Orthorhombic Sr3ZnCuO5 from first principles

Sr3ZnCuO5 was built from Sr3Cu2O5 (Immm; itself a constructed crystal) by replacing 50% of the Cu by Zn in an ordered pattern.

Method
We optimised the atoms and lattice with plane-wave r2SCAN in our DFT code, keeping the symmetry. For comparison we relaxed it with the hybrid HSE06 (our DFT code) and PBEsol (our DFT code).

Computing times, on virtual CPUs of a shared AMD EPYC server
Method | k-points | One run
r2SCAN (our DFT code) | 10×10×10 | 4.1 min on 1 CPU
PBEsol (our DFT code) | 10×10×10 | 2.9 min on 1 CPU
r2SCAN-L (VASP) | 10×10×10 | not given
r2SCAN (our DFT code, second run) | 10×10×10 | 2.6 min on 1 CPU
HSE06 (our DFT code) | 10×10×10 | 87 s on 16 CPUs
PBEsol+DMFT (w2dynamics) | 10×10×10 | not given
One run is the wall time to compute the 10-atom cell from scratch, at fixed geometry with those k-points, plus any analysis of its bands, orbitals and charges, which differs between methods. DMFT's k-points and times are for primitive cells, which can have fewer atoms, and one run covers its bands and all the iterations of its loop.

HSE06 tends to make a metal's bands too wide and its moments too large, so a GGA is often nearer to measurement. The density of states is a broadened average over interpolated bands, and can be 20% or more from the value at the Fermi level itself.

Properties
Property | Method and value
Formation energy (eV/atom) | r2SCAN gives −2.251, HSE06 gives −2.026, PBEsol gives −2.103
Volume per atom (Å³) | r2SCAN gives 14.20, HSE06 gives 14.23, PBEsol gives 13.94
Bulk modulus (GPa) | PBEsol gives 109
Density of states within 0.4 eV of E_F (states/eV per atom) | r2SCAN gives 0.07, HSE06 gives 0.05, PBEsol gives 0.08
Shear modulus (GPa) | PBEsol gives 58
Debye temperature from elasticity (K) | PBEsol gives 443

It has no band gap in r2SCAN, and the states at the Fermi level are mainly O p and Cu d. It has none in HSE06 either. Local-orbital vdW-DF2 in the program SIESTA disagrees on the volume per atom, giving 15.44 Å³. Dynamical mean-field theory (PBEsol+DMFT in w2dynamics; U = 9.4 eV and J = 0.98 eV on Cu d; a static U of 8 eV on O p) describes the paramagnet at 600 K. Such results depend on U and J, and some true Mott insulators stay metals. The paramagnet is a Fermi liquid. It has a mass enhancement of 1.2 and no large unscreened d moment.

Stability
At 0 K, r2SCAN finds no imaginary vibration at the zone centre.

Structure
The crystal is orthorhombic, Imm2 (No. 44), with a = 3.465 Å, b = 3.958 Å, c = 20.700 Å. Its sites are O 2a (0, 0, 0.4974), 2a (0, 0, 0.6933), 2a (0, 0, 0.3097), 2b (0, 1/2, 0.4042), 2b (1/2, 0, 0.0946); Zn 2a (0, 0, 0.5960); Cu 2a (0, 0, 0.4035); Sr 2a (0, 0, 0.9966), 2a (0, 0, 0.8153), 2a (0, 0, 0.1893).